Relaxed surfaces of VIr2 (P-3m1)

Miller indices refer to the conventional cell with roughly a = 2.7 Å, c = 13.1 Å. A slab's termination, or an adsorbate's site, needn't be the most stable one. Unless it was free, the lattice is the bulk crystal's, which may come from another functional.

A (0001) slab (4 Ir and 2 V atoms, net moment 0.6 μB), relaxed in r2SCAN with the first 2 atoms held:
6
Lattice="2.7203 0 0 -1.3602 2.3559 0 0 0 25.3132" pbc="T T F"
V 0 1.571 11.466
Ir 0 0 13.524
Ir 0 0 7.307
V 1.36 0.785 9.304
Ir 1.36 0.785 15.854
Ir 0 1.571 18.006
